Relaxed structures from a DFT study of these cases:
- tetrakis(dimethylamido)molybdenum adsorbed on a full inhibitor layer of acetylacetone (enol) (bound by Hacac + OH* → C5H7O2* + H2O; 3.6 per nm²) on amorphous Al2O3 with 7.2 OH per nm²
- the reaction [C5H7O2]* + Mo(NMe2)4 → NMe2* + [C5H7O2]Mo(NMe2)3* (Mo(NMe2)4 = tetrakis(dimethylamido)molybdenum) at a full inhibitor layer of acetylacetone (enol) (bound by Hacac + OH* → C5H7O2* + H2O; 3.6 per nm²) on amorphous Al2O3 with 7.2 OH per nm²
- the reaction O-H* + Mo(NMe2)4 → O-Mo(NMe2)3* + HNMe2 (Mo(NMe2)4 = tetrakis(dimethylamido)molybdenum) at a full inhibitor layer of acetylacetone (enol) (bound by Hacac + OH* → C5H7O2* + H2O; 3.6 per nm²) on amorphous Al2O3 with 7.2 OH per nm²
- tetrakis(dimethylamido)molybdenum adsorbed on a full inhibitor layer of acetylacetone (enol) (bound by Hacac + OH* → C5H7O2* + H2O; 3.6 per nm²), less one molecule per cell, on amorphous Al2O3 with 7.2 OH per nm²
- the reaction O-H* + Mo(NMe2)4 → O-Mo(NMe2)3* + HNMe2 (Mo(NMe2)4 = tetrakis(dimethylamido)molybdenum) at a full inhibitor layer of acetylacetone (enol) (bound by Hacac + OH* → C5H7O2* + H2O; 3.6 per nm²), less one molecule per cell, on amorphous Al2O3 with 7.2 OH per nm²
- the reaction [C5H7O2]* + Mo(NMe2)4 → NMe2* + [C5H7O2]Mo(NMe2)3* (Mo(NMe2)4 = tetrakis(dimethylamido)molybdenum) at a full inhibitor layer of acetylacetone (enol) (bound by Hacac + OH* → C5H7O2* + H2O; 3.6 per nm²), less one molecule per cell, on amorphous Al2O3 with 7.2 OH per nm²

They can include metastable forms and reference structures, such as a clean host or a free molecule. Learned potentials proposed many of the starting structures, and made any amorphous part.

A slab (Al36C28H62MoN4O65, net moment 2 μB), relaxed in r2SCAN+rVV10 with the first 52 atoms held:
196
Lattice="10.3634 0 0 -0.0736 10.699 0 0 0 32.5" pbc="T T F"
H 0.559 4.656 6
H 9.607 0.713 6.199
H 5.632 10.403 6.731
O 0.467 5.129 6.829
O 9.748 10.666 6.761
H 9.216 6.821 7.071
O 5.081 10.394 7.52
H 5.85 3.325 7.611
H 1.074 0.032 7.696
O 8.667 6.339 7.703
O 9.895 2.857 7.856
O 7.309 9.059 7.923
O 7.394 1.112 8.008
O 5.21 2.731 8.013
O 2.407 3.369 8.13
Al 9.449 4.684 8.081
Al 1.776 5.05 8.104
O 2.843 6.349 8.106
Al 8.641 10.293 8.097
O 1.708 0.529 8.281
Al 1.059 2.227 8.485
Al 5.694 1.061 8.626
O 7.882 4.029 8.639
O 9.609 8.793 8.656
Al 8.473 2.212 8.85
Al 5.698 9.097 8.78
Al 8.071 7.672 8.858
O 3.776 9.044 9.201
Al 3.864 3.176 9.336
O 0.419 4.942 9.326
O 9.387 0.712 9.424
Al 3.141 7.388 9.432
O 4.031 1.361 9.509
O 6.329 7.542 9.528
Al 2.936 10.63 9.5
O 5.972 10.427 9.972
Al 6.879 4.149 10.114
O 0.801 2.328 10.245
O 5.134 4.168 10.174
Al 10.305 8.272 10.16
O 1.593 7.613 10.329
O 9.011 7.104 10.36
O 7.605 2.534 10.503
O 2.728 4.054 10.619
Al 0.226 0.58 10.739
O 4.096 6.629 10.674
Al 0.954 4.024 10.781
O 1.936 10.629 10.955
O 7.274 5.504 11.122
Al 5.875 6.843 11.183
O 9.971 9.604 11.252
Al 4.009 4.947 11.604
Al 5.908 10.146 11.641
Al 8.902 5.907 11.733
O 10.031 4.539 11.951
O 9.761 1.379 12.126
Al 8.056 1.862 12.122
Al 1.985 7.267 12.063
O 6.398 8.443 12.15
O 4.402 10.504 12.514
O 6.836 0.658 12.574
O 2.467 5.647 12.554
O 5.227 5.99 12.625
O 0.249 7.406 12.642
Al 2.556 10.434 12.663
O 4.594 3.561 12.753
Al 10.085 9.146 12.919
O 2.727 8.549 13.028
O 2.356 1.446 13.314
O 7.776 3.188 13.319
O 0.906 10.251 13.506
O 8.567 5.868 13.643
Al 0.304 1.216 13.678
Al 3.536 2.606 13.809
Al 6.061 3.346 13.818
Al 7.064 8.393 13.811
Al 5.386 0.232 14.017
Al 9.411 4.208 13.978
O 8.818 8.521 13.986
O 0.252 2.9 14.286
Al 2.219 5.325 14.273
Al 5.085 6.126 14.317
Al 9.954 6.959 14.36
O 9.222 0.695 14.52
O 5.112 1.903 14.51
H 1.13 3.245 14.588
O 0.511 5.449 14.578
O 6.612 9.868 14.67
O 2.729 3.776 14.808
O 3.425 6.627 14.825
O 6.438 7.141 14.849
Al 2.81 8.367 14.865
O 3.876 9.943 14.939
O 5.97 4.707 14.953
O 0.959 8.114 15.1
Al 8.093 10.536 15.45
Al 7.449 5.691 15.502
H 0.566 8.76 15.706
O 8.518 4.237 15.816
H 3.841 10.165 15.88
H 0.929 0.289 16.041
H 2.171 1.562 16.02
O 9.04 6.773 16.028
O 7.083 0.634 16.669
C 1.53 0.948 16.664
O 9.146 9.668 16.67
O 2.871 8.674 16.813
H 4.763 6.855 16.909
H 1.23 7.071 16.89
O 9.823 2.038 16.982
H 0.832 5.377 16.965
H 3.994 3.801 17.071
H 3.26 5.964 17.056
H 5.434 2.77 17.221
O 6.763 6.055 17.246
C 9.542 6.616 17.235
H 2.17 0.375 17.335
C 0.656 1.879 17.42
Al 8.688 3.371 17.35
C 0.62 6.35 17.416
H 4.754 0.44 17.483
C 3.912 6.673 17.559
C 4.558 3.147 17.742
C 6.812 0.035 17.771
C 3.237 7.969 17.833
C 8.94 9.691 17.943
H 3.913 2.318 18.026
C 5.423 0.117 18.274
C 7.334 6.582 18.259
C 8.724 6.693 18.333
H 0.46 8.745 18.335
O 7.423 2.957 18.453
H 4.28 6.244 18.474
H 0.876 6.332 18.472
C 7.703 10.025 18.485
C 1.136 2.533 18.558
O 9.758 4.104 18.648
H 5.516 4.658 18.63
H 5.028 9.85 18.663
C 10.11 9.416 18.808
H 2.039 2.156 19.008
N 4.981 3.859 18.964
H 3.051 4.767 19.028
H 0.269 10.367 18.96
H 5.33 0.838 19.093
H 5.685 7.645 19.096
C 0.422 3.549 19.18
C 3.06 8.285 19.176
H 9.181 6.775 19.306
O 2.574 10.6 19.294
C 6.519 7.027 19.423
H 7.498 9.774 19.514
H 9.248 1.261 19.625
C 3.801 4.322 19.687
H 9.821 9.047 19.791
C 2.643 9.486 19.825
H 3.291 7.467 19.852
H 6.133 6.16 19.979
H 7.136 7.599 20.111
H 3.344 3.462 20.153
Mo 6.762 2.934 20.276
C 0.762 4.042 20.547
H 4.077 5.04 20.46
H 0.943 5.121 20.543
C 9.327 1.298 20.71
H 3.567 1.286 20.847
H 8.649 5.197 20.813
H 0.016 1.486 20.977
H 1.609 3.525 20.986
H 5.497 10.216 21.042
H 9.105 0.284 21.099
N 8.448 2.3 21.244
H 10.237 3.855 21.158
N 5.635 1.629 21.26
C 2.323 9.357 21.305
H 7.172 0.197 21.385
N 6.743 4.59 21.43
H 1.821 8.415 21.534
C 6.113 0.298 21.601
C 4.226 1.718 21.612
H 1.705 10.198 21.618
C 7.983 5.297 21.669
H 3.929 2.747 21.797
H 7.787 6.368 21.828
H 3.251 9.383 21.885
H 4.872 4.316 22.354
H 4.047 1.166 22.544
C 5.79 4.888 22.471
H 5.524 5.959 22.476
H 8.515 4.939 22.565
H 5.954 0.095 22.669
C 8.533 2.296 22.687
H 9.539 2.584 23.038
H 8.341 1.291 23.103
H 7.805 2.975 23.129
H 6.193 4.658 23.472

A slab (Al36C26H55MoN3O65), relaxed in r2SCAN+rVV10 with the first 52 atoms held:
186
Lattice="10.3634 0 0 -0.0736 10.699 0 0 0 32.5" pbc="T T F"
H 0.559 4.656 6
H 9.607 0.713 6.199
H 5.632 10.403 6.731
O 0.467 5.129 6.829
O 9.748 10.666 6.761
H 9.216 6.821 7.071
O 5.081 10.394 7.52
H 5.85 3.325 7.611
H 1.074 0.032 7.696
O 8.667 6.339 7.703
O 9.895 2.857 7.856
O 7.309 9.059 7.923
O 7.394 1.112 8.008
O 5.21 2.731 8.013
O 2.407 3.369 8.13
Al 9.449 4.684 8.081
Al 1.776 5.05 8.104
O 2.843 6.349 8.106
Al 8.641 10.293 8.097
O 1.708 0.529 8.281
Al 1.059 2.227 8.485
Al 5.694 1.061 8.626
O 7.882 4.029 8.639
O 9.609 8.793 8.656
Al 8.473 2.212 8.85
Al 5.698 9.097 8.78
Al 8.071 7.672 8.858
O 3.776 9.044 9.201
Al 3.864 3.176 9.336
O 0.419 4.942 9.326
O 9.387 0.712 9.424
Al 3.141 7.388 9.432
O 4.031 1.361 9.509
O 6.329 7.542 9.528
Al 2.936 10.63 9.5
O 5.972 10.427 9.972
Al 6.879 4.149 10.114
O 0.801 2.328 10.245
O 5.134 4.168 10.174
Al 10.305 8.272 10.16
O 1.593 7.613 10.329
O 9.011 7.104 10.36
O 7.605 2.534 10.503
O 2.728 4.054 10.619
Al 0.226 0.58 10.739
O 4.096 6.629 10.674
Al 0.954 4.024 10.781
O 1.936 10.629 10.955
O 7.274 5.504 11.122
Al 5.875 6.843 11.183
O 9.971 9.604 11.252
Al 4.009 4.947 11.604
Al 5.919 10.141 11.649
Al 8.901 5.932 11.752
O 10.029 4.543 11.961
Al 8.066 1.843 12.091
Al 1.978 7.245 12.075
O 9.755 1.293 12.194
O 6.404 8.458 12.2
O 6.874 0.639 12.546
O 4.387 10.471 12.514
O 2.454 5.62 12.554
O 5.229 5.972 12.597
O 0.237 7.389 12.633
O 4.572 3.53 12.723
Al 2.541 10.348 12.661
Al 10.022 9.112 12.883
O 2.772 8.492 13.049
O 7.79 3.14 13.29
O 2.336 1.342 13.358
O 0.892 10.14 13.522
O 8.593 5.877 13.66
Al 0.313 1.132 13.751
Al 3.502 2.564 13.757
Al 6.065 3.277 13.765
Al 9.472 4.216 13.931
Al 7.069 8.48 13.891
O 8.821 8.489 13.979
Al 5.262 0.172 14.054
O 0.268 2.867 14.218
Al 2.24 5.278 14.281
Al 5.147 6.092 14.287
Al 9.99 6.987 14.42
O 5.049 1.861 14.453
H 1.147 3.186 14.564
O 0.545 5.477 14.622
O 6.586 9.994 14.725
O 9.399 0.506 14.79
O 2.691 3.7 14.78
O 6.05 4.671 14.837
O 3.496 6.505 14.815
O 6.446 7.155 14.846
Al 2.909 8.216 14.914
H 0.814 9.022 14.961
O 3.884 9.837 15.014
O 1.058 8.087 15.126
Al 7.522 5.67 15.387
Al 7.962 0.22 15.569
O 8.677 4.283 15.675
H 2.301 1.091 15.915
H 3.982 9.968 15.972
O 8.953 6.894 16.093
O 7.144 1.724 16.199
H 0.969 0.027 16.361
C 1.706 0.722 16.761
H 4.364 2.701 16.791
O 3.174 8.302 16.833
O 10.192 2.117 16.916
C 6.17 1.636 17.045
H 5.776 3.736 16.981
H 4.319 5.841 17.006
H 2.578 5.61 17.056
O 6.745 5.681 17.094
O 7.783 9.981 17.113
Al 9.181 3.561 17.173
C 5.316 2.817 17.319
H 0.896 7.664 17.34
H 10.159 9.017 17.255
C 1.01 1.889 17.35
C 9.2 7.14 17.356
H 2.377 0.231 17.465
C 3.428 6.027 17.603
C 5.872 0.446 17.709
C -0.047 8.042 17.717
C 3.241 7.502 17.847
C 6.659 10.059 17.757
H 6.046 8.08 17.929
O 0.106 4.488 18.068
C 7.227 5.963 18.234
H 4.989 0.413 18.333
C 1.624 2.699 18.315
H 5.098 2.853 18.388
C 8.445 6.619 18.39
O 8.108 3.215 18.497
H 3.531 5.487 18.539
C 6.286 8.906 18.604
C 1.079 3.919 18.694
H 2.53 2.341 18.785
H 0.01 8.164 18.797
C 3.118 7.891 19.175
H 7.127 8.595 19.222
H 5.415 9.122 19.211
O 3.06 10.273 19.175
H 5.922 4.68 19.28
C 6.364 5.667 19.414
H 5.541 6.388 19.447
H 8.769 6.855 19.391
H 8.481 10.642 19.438
H 10.244 10.605 19.498
H 1.561 5.723 19.719
C 2.937 9.186 19.756
C 1.556 4.649 19.903
H 3.142 7.079 19.89
C 9.41 0.094 20.091
H 2.531 4.306 20.249
Mo 8.062 2.803 20.33
H 6.912 5.719 20.352
N 9.424 1.444 20.617
H 5.186 0.274 20.677
H 1.188 1.539 20.683
H 4.316 2.537 20.73
H 0.827 4.462 20.697
H 6.862 10.696 20.799
N 6.364 2.014 20.854
H 9.314 10.041 20.9
H 8.95 5.604 21.102
C 6.116 0.616 21.152
H 5.406 3.875 21.164
C 2.566 9.194 21.23
C 0.312 1.664 21.335
C 5.224 2.808 21.291
H 1.501 8.963 21.333
H 2.743 10.184 21.649
H 0.336 2.657 21.779
H 3.117 8.442 21.798
N 8.412 3.797 21.995
H 0.406 0.927 22.146
C 8.861 5.165 22.096
H 6.004 0.459 22.237
H 5.009 2.632 22.356
H 9.851 5.226 22.576
H 8.179 5.783 22.702
H 7.979 2.149 23.219
C 8.387 3.157 23.301
H 9.396 3.083 23.734
H 7.77 3.727 24.009

A slab (Al36C20H38O65), relaxed in r2SCAN+rVV10 with the first 52 atoms held:
159
Lattice="10.3634 0 0 -0.0736 10.699 0 0 0 30" pbc="T T F"
H 0.559 4.656 6
H 9.607 0.713 6.199
H 5.632 10.403 6.731
O 0.467 5.129 6.829
O 9.748 10.666 6.761
H 9.216 6.821 7.071
O 5.081 10.394 7.52
H 5.85 3.325 7.611
H 1.074 0.032 7.696
O 8.667 6.339 7.703
O 9.895 2.857 7.856
O 7.309 9.059 7.923
O 7.394 1.112 8.008
O 5.21 2.731 8.013
O 2.407 3.369 8.13
Al 9.449 4.684 8.081
Al 1.776 5.05 8.104
O 2.843 6.349 8.106
Al 8.641 10.293 8.097
O 1.708 0.529 8.281
Al 1.059 2.227 8.485
Al 5.694 1.061 8.626
O 7.882 4.029 8.639
O 9.609 8.793 8.656
Al 8.473 2.212 8.85
Al 5.698 9.097 8.78
Al 8.071 7.672 8.858
O 3.776 9.044 9.201
Al 3.864 3.176 9.336
O 0.419 4.942 9.326
O 9.387 0.712 9.424
Al 3.141 7.388 9.432
O 4.031 1.361 9.509
O 6.329 7.542 9.528
Al 2.936 10.63 9.5
O 5.972 10.427 9.972
Al 6.879 4.149 10.114
O 0.801 2.328 10.245
O 5.134 4.168 10.174
Al 10.305 8.272 10.16
O 1.593 7.613 10.329
O 9.011 7.104 10.36
O 7.605 2.534 10.503
O 2.728 4.054 10.619
Al 0.226 0.58 10.739
O 4.096 6.629 10.674
Al 0.954 4.024 10.781
O 1.936 10.629 10.955
O 7.274 5.504 11.122
Al 5.875 6.843 11.183
O 9.971 9.604 11.252
Al 4.009 4.947 11.604
Al 6.015 10.054 11.652
Al 8.977 5.985 11.765
Al 8.087 1.763 12.018
O 10.02 4.41 12.04
Al 1.84 7.21 12.055
O 7.609 0.053 12.229
O 9.839 1.337 12.203
O 6.281 8.364 12.224
O 0.112 7.062 12.455
O 2.453 5.619 12.558
O 5.22 5.927 12.608
Al 2.455 10.308 12.646
O 4.511 10.529 12.556
O 4.457 3.515 12.748
Al 9.253 9.984 12.859
O 2.713 8.486 12.981
O 2.246 1.356 13.338
O 7.489 2.8 13.261
O 0.757 10.158 13.459
O 8.542 5.841 13.648
Al 0.406 1.192 13.752
Al 3.401 2.566 13.772
Al 5.918 3.235 13.79
O 8.716 8.519 13.788
Al 9.652 4.349 13.938
Al 6.972 8.468 13.89
Al 5.034 0.113 14.237
Al 9.938 7.124 14.191
Al 2.214 5.301 14.272
Al 5.1 6.082 14.292
O 9.191 0.4 14.39
H 0.776 9.082 14.352
O 4.893 1.836 14.504
O 0.217 2.804 14.584
O 0.524 5.537 14.613
O 6.495 10.048 14.689
H 1.178 3.164 14.795
O 2.563 3.691 14.794
O 3.448 6.509 14.849
Al 2.746 8.216 14.823
O 5.982 4.641 14.853
O 6.402 7.134 14.873
O 0.932 8.185 14.887
O 3.538 9.97 14.976
Al 7.51 5.621 15.301
O 8.624 4.176 15.513
Al 7.998 0.263 15.608
H 3.281 10.254 15.886
O 8.948 6.822 16.003
O 6.939 1.633 16.186
Al 9.268 3.041 16.625
O 2.956 8.372 16.646
H 10.231 0.874 16.659
O 9.356 1.264 16.754
H 4.306 2.484 16.861
H 1.107 6.776 16.911
O 7.762 9.802 17.018
H 5.645 3.597 17.099
O 6.796 5.607 17.097
C 6.146 1.528 17.193
C 9.406 6.778 17.215
H 0.464 8.367 17.181
C 5.217 2.657 17.443
O 0.444 3.588 17.399
H 3.166 5.95 17.46
C 0.381 7.331 17.504
H 4.793 6.535 17.572
O 2.7 0.202 17.652
C 3.302 8.037 17.816
C 6.877 9.989 17.922
C 6.115 0.406 18.023
C 3.8 6.642 18.016
O 8.269 3.128 18.195
C 7.408 5.744 18.193
C 8.71 6.23 18.282
H 6.3 8.043 18.411
H 2.68 2.673 18.498
H 4.94 2.703 18.497
H 2.571 4.422 18.532
C 0.732 3.385 18.63
H 0.619 7.242 18.561
C 2.775 10.283 18.728
H 5.397 0.408 18.829
C 3.187 8.929 18.874
C 6.739 8.898 18.927
C 2.169 3.514 18.975
H 3.843 6.365 19.069
C 8.795 2.875 19.331
H 5.919 4.664 19.284
H 9.179 6.268 19.254
H 7.724 8.588 19.277
C 6.666 5.435 19.461
C 10.158 3.014 19.599
H 6.151 6.335 19.805
H 6.093 9.177 19.756
H 3.381 8.56 19.873
C 2.601 0.339 20.023
H 1.65 0.869 19.951
H 2.35 3.494 20.048
H 3.382 1.092 20.163
H 7.846 1.271 20.301
H 6.869 2.728 20.25
H 7.353 5.13 20.25
C 7.881 2.36 20.399
H 0.145 2.823 20.603
H 2.514 10.384 20.894
H 8.238 2.602 21.399

A slab (Al36C28H62MoN4O65), relaxed in r2SCAN+rVV10 with the first 52 atoms held:
196
Lattice="10.3634 0 0 -0.0736 10.699 0 0 0 32.5" pbc="T T F"
H 0.559 4.656 6
H 9.607 0.713 6.199
H 5.632 10.403 6.731
O 0.467 5.129 6.829
O 9.748 10.666 6.761
H 9.216 6.821 7.071
O 5.081 10.394 7.52
H 5.85 3.325 7.611
H 1.074 0.032 7.696
O 8.667 6.339 7.703
O 9.895 2.857 7.856
O 7.309 9.059 7.923
O 7.394 1.112 8.008
O 5.21 2.731 8.013
O 2.407 3.369 8.13
Al 9.449 4.684 8.081
Al 1.776 5.05 8.104
O 2.843 6.349 8.106
Al 8.641 10.293 8.097
O 1.708 0.529 8.281
Al 1.059 2.227 8.485
Al 5.694 1.061 8.626
O 7.882 4.029 8.639
O 9.609 8.793 8.656
Al 8.473 2.212 8.85
Al 5.698 9.097 8.78
Al 8.071 7.672 8.858
O 3.776 9.044 9.201
Al 3.864 3.176 9.336
O 0.419 4.942 9.326
O 9.387 0.712 9.424
Al 3.141 7.388 9.432
O 4.031 1.361 9.509
O 6.329 7.542 9.528
Al 2.936 10.63 9.5
O 5.972 10.427 9.972
Al 6.879 4.149 10.114
O 0.801 2.328 10.245
O 5.134 4.168 10.174
Al 10.305 8.272 10.16
O 1.593 7.613 10.329
O 9.011 7.104 10.36
O 7.605 2.534 10.503
O 2.728 4.054 10.619
Al 0.226 0.58 10.739
O 4.096 6.629 10.674
Al 0.954 4.024 10.781
O 1.936 10.629 10.955
O 7.274 5.504 11.122
Al 5.875 6.843 11.183
O 9.971 9.604 11.252
Al 4.009 4.947 11.604
Al 5.893 10.128 11.645
Al 8.91 5.91 11.757
O 10.03 4.512 11.964
Al 8.038 1.833 12.104
Al 1.967 7.242 12.055
O 9.732 1.287 12.201
O 6.384 8.48 12.256
O 2.445 5.625 12.528
O 4.368 10.484 12.501
O 6.834 0.633 12.552
O 5.237 5.976 12.601
O 0.211 7.354 12.592
O 4.562 3.553 12.71
Al 2.527 10.351 12.669
Al 10.002 9.09 12.871
O 2.751 8.494 13.015
O 2.269 1.341 13.319
O 7.772 3.114 13.336
O 0.853 10.115 13.566
Al 3.466 2.539 13.676
O 8.581 5.81 13.688
Al 0.234 1.089 13.776
Al 6.037 3.297 13.78
O 8.811 8.453 13.94
Al 5.312 0.188 14.025
Al 9.451 4.169 14.009
Al 7.067 8.578 13.975
Al 2.233 5.276 14.24
Al 5.174 6.126 14.288
O 5.001 1.867 14.377
O 0.218 2.794 14.375
Al 9.982 6.94 14.358
H 1.139 3.138 14.567
O 0.529 5.418 14.586
O 2.663 3.683 14.705
O 9.27 0.492 14.799
O 3.502 6.492 14.789
O 6.619 10.101 14.832
O 6.052 4.695 14.868
O 6.458 7.186 14.892
Al 2.912 8.207 14.866
H 0.842 8.925 14.879
O 3.864 9.841 14.948
O 1.072 7.985 15.05
Al 7.537 5.66 15.429
Al 7.909 0.55 15.85
O 8.659 4.252 15.805
H 3.905 10.046 15.897
O 8.968 6.937 15.992
O 6.763 1.972 16.243
H 4.179 3.249 16.171
H 9.844 9.507 16.192
H 9.93 1.414 16.528
O 3.067 8.316 16.749
H 1.554 3.169 16.757
C 5.647 1.867 16.884
H 0.798 5.474 16.879
H 3.036 5.548 16.899
O 9.132 1.615 17.038
C 4.801 3.073 17.049
C 8.922 7.764 16.996
C 9.864 8.901 17.105
H 5.427 3.953 17.171
O 6.905 5.672 17.227
H 4.644 6.166 17.167
H 0.528 8.556 17.241
Al 8.952 3.358 17.317
O 7.285 10.305 17.359
C 5.257 0.691 17.52
C 3.639 6.133 17.588
C 1.354 3.103 17.833
C 3.112 7.529 17.766
C 6.107 10.394 17.842
H 4.131 2.941 17.894
C 0.512 5.337 17.927
H 9.579 9.533 17.936
H 4.298 0.67 18.025
C 8.038 7.562 18.034
H 1.205 2.063 18.127
H 10.002 5.954 18.114
N 0.19 3.933 18.219
C 7.163 6.491 18.165
H 2.247 3.472 18.343
H 5.476 8.463 18.447
H 3.667 5.606 18.539
H 1.313 5.7 18.574
H 8.103 8.258 18.846
O 2.233 10.218 18.84
O 8.039 3.436 18.929
C 5.706 9.427 18.902
C 2.789 7.914 19.058
H 5.503 3.716 19.247
H 5.486 6.016 19.42
H 4.819 9.773 19.422
C 6.546 6.249 19.505
C 2.466 9.222 19.535
C 7.276 2.577 19.603
H 6.516 9.28 19.613
H 9.309 6.685 19.762
H 2.94 7.16 19.819
H 10.245 9.936 19.844
H 7.043 5.375 19.929
C 7.719 1.362 20.043
O 10.048 1.739 19.996
C 5.911 3.039 19.985
C 9.072 0.94 20.068
H 5.236 2.194 20.129
H 3.501 4.082 20.083
H 8.526 9.534 20.145
H 6.688 7.093 20.176
H 2.904 1.713 20.412
C 9.339 10.217 20.377
H 6.979 0.692 20.465
Mo 10.264 3.783 20.462
H 0.285 7.577 20.488
H 2.42 5.338 20.716
C 9.85 6.847 20.686
N 1.715 3.37 20.943
H 5.959 3.585 20.934
C 2.803 4.336 20.888
C 2.495 9.378 21.055
C 2.25 2.053 21.227
N 0.021 5.605 21.187
H 1.452 1.326 21.31
H 3.262 10.113 21.316
H 9.164 7.31 21.415
H 1.545 9.778 21.411
H 9.543 10.124 21.452
H 2.71 8.447 21.578
H 3.379 4.321 21.825
N 9.156 3.313 22.044
H 8.005 5.078 22.043
H 2.838 2.072 22.156
H 10.103 1.494 22.478
C 0.543 5.829 22.531
H 1.302 6.624 22.524
H 7.145 3.635 22.618
C 8.117 4.151 22.607
H 8.344 1.474 22.738
C 9.255 2.09 22.805
H 0.985 4.919 22.931
H 10.109 6.159 23.21
H 8.342 4.408 23.653
H 9.402 2.329 23.869

A slab (Al36C28H62MoN4O65), relaxed in r2SCAN+rVV10 with the first 52 atoms held:
196
Lattice="10.3634 0 0 -0.0736 10.699 0 0 0 32.5" pbc="T T F"
H 0.559 4.656 6
H 9.607 0.713 6.199
H 5.632 10.403 6.731
O 0.467 5.129 6.829
O 9.748 10.666 6.761
H 9.216 6.821 7.071
O 5.081 10.394 7.52
H 5.85 3.325 7.611
H 1.074 0.032 7.696
O 8.667 6.339 7.703
O 9.895 2.857 7.856
O 7.309 9.059 7.923
O 7.394 1.112 8.008
O 5.21 2.731 8.013
O 2.407 3.369 8.13
Al 9.449 4.684 8.081
Al 1.776 5.05 8.104
O 2.843 6.349 8.106
Al 8.641 10.293 8.097
O 1.708 0.529 8.281
Al 1.059 2.227 8.485
Al 5.694 1.061 8.626
O 7.882 4.029 8.639
O 9.609 8.793 8.656
Al 8.473 2.212 8.85
Al 5.698 9.097 8.78
Al 8.071 7.672 8.858
O 3.776 9.044 9.201
Al 3.864 3.176 9.336
O 0.419 4.942 9.326
O 9.387 0.712 9.424
Al 3.141 7.388 9.432
O 4.031 1.361 9.509
O 6.329 7.542 9.528
Al 2.936 10.63 9.5
O 5.972 10.427 9.972
Al 6.879 4.149 10.114
O 0.801 2.328 10.245
O 5.134 4.168 10.174
Al 10.305 8.272 10.16
O 1.593 7.613 10.329
O 9.011 7.104 10.36
O 7.605 2.534 10.503
O 2.728 4.054 10.619
Al 0.226 0.58 10.739
O 4.096 6.629 10.674
Al 0.954 4.024 10.781
O 1.936 10.629 10.955
O 7.274 5.504 11.122
Al 5.875 6.843 11.183
O 9.971 9.604 11.252
Al 4.009 4.947 11.604
Al 5.893 10.128 11.645
Al 8.91 5.911 11.757
O 10.03 4.512 11.965
Al 8.038 1.833 12.104
Al 1.967 7.242 12.054
O 9.732 1.287 12.201
O 6.384 8.48 12.256
O 2.445 5.625 12.528
O 4.368 10.484 12.501
O 6.834 0.633 12.552
O 5.237 5.976 12.601
O 0.211 7.354 12.592
O 4.562 3.553 12.71
Al 2.527 10.351 12.669
Al 10.002 9.09 12.87
O 2.75 8.494 13.015
O 2.269 1.341 13.319
O 7.772 3.114 13.336
O 0.853 10.115 13.566
Al 3.467 2.539 13.676
O 8.581 5.81 13.687
Al 0.233 1.09 13.776
Al 6.037 3.298 13.78
O 8.811 8.454 13.941
Al 5.311 0.188 14.025
Al 9.451 4.169 14.008
Al 7.067 8.578 13.975
Al 2.234 5.276 14.24
Al 5.174 6.126 14.288
O 5.001 1.867 14.377
O 0.218 2.794 14.375
Al 9.982 6.941 14.358
H 1.139 3.138 14.567
O 0.529 5.418 14.586
O 2.663 3.683 14.705
O 9.269 0.493 14.799
O 3.502 6.492 14.789
O 6.619 10.101 14.833
O 6.052 4.696 14.868
O 6.458 7.186 14.892
Al 2.912 8.207 14.867
H 0.842 8.925 14.878
O 3.864 9.842 14.948
O 1.072 7.985 15.05
Al 7.537 5.66 15.429
O 8.659 4.252 15.803
Al 7.908 0.549 15.85
H 3.902 10.047 15.897
O 8.968 6.937 15.992
O 6.763 1.972 16.244
H 4.176 3.243 16.17
H 9.843 9.507 16.189
H 9.927 1.413 16.525
O 3.067 8.317 16.749
H 1.559 3.167 16.758
C 5.647 1.867 16.886
H 0.8 5.473 16.875
H 3.039 5.549 16.9
O 9.133 1.614 17.038
C 4.799 3.071 17.049
C 8.923 7.764 16.996
C 9.864 8.903 17.103
H 5.424 3.954 17.165
O 6.907 5.672 17.227
H 4.647 6.167 17.167
H 0.528 8.559 17.24
Al 8.952 3.357 17.315
O 7.285 10.304 17.36
C 5.258 0.691 17.525
C 3.642 6.134 17.589
C 1.355 3.101 17.833
C 3.115 7.531 17.767
C 6.109 10.395 17.847
H 4.131 2.942 17.895
C 0.514 5.337 17.923
H 9.577 9.536 17.933
H 4.3 0.671 18.031
C 8.041 7.56 18.036
H 1.203 2.062 18.126
H 10.004 5.954 18.109
N 0.19 3.933 18.216
C 7.166 6.489 18.166
H 2.246 3.468 18.347
H 3.671 5.608 18.541
H 5.477 8.466 18.456
H 1.316 5.699 18.569
H 8.107 8.255 18.849
O 2.233 10.22 18.837
O 8.038 3.439 18.924
C 5.712 9.429 18.909
C 2.795 7.918 19.058
H 5.502 3.714 19.241
H 5.495 6.001 19.423
H 4.828 9.777 19.434
C 6.552 6.245 19.507
C 2.472 9.226 19.534
C 7.277 2.581 19.601
H 6.525 9.281 19.615
H 9.33 6.702 19.761
H 2.951 7.166 19.82
H 10.256 9.951 19.836
H 7.059 5.378 19.934
C 7.723 1.367 20.043
O 10.05 1.751 19.994
C 5.911 3.042 19.983
C 9.077 0.949 20.064
H 5.238 2.196 20.13
H 3.507 4.098 20.091
H 8.538 9.541 20.132
H 6.685 7.093 20.175
H 2.906 1.728 20.395
C 9.348 10.226 20.369
H 6.985 0.696 20.467
Mo 10.264 3.793 20.461
H 0.307 7.583 20.495
H 2.415 5.35 20.714
C 9.865 6.859 20.689
N 1.716 3.38 20.938
H 5.958 3.592 20.929
C 2.801 4.349 20.89
C 2.503 9.386 21.054
C 2.254 2.063 21.214
N 0.022 5.613 21.193
H 1.458 1.333 21.297
H 3.249 10.144 21.31
H 9.178 7.328 21.413
H 1.543 9.759 21.412
H 9.552 10.129 21.444
H 2.746 8.462 21.578
H 3.369 4.337 21.832
N 9.152 3.32 22.036
H 7.999 5.084 22.031
H 2.845 2.08 22.141
H 10.102 1.503 22.472
C 0.542 5.829 22.539
H 1.324 6.602 22.533
H 7.142 3.644 22.616
C 8.114 4.16 22.598
H 8.344 1.482 22.74
C 9.255 2.099 22.8
H 0.957 4.909 22.945
H 10.115 6.183 23.213
H 8.344 4.422 23.642
H 9.406 2.343 23.862
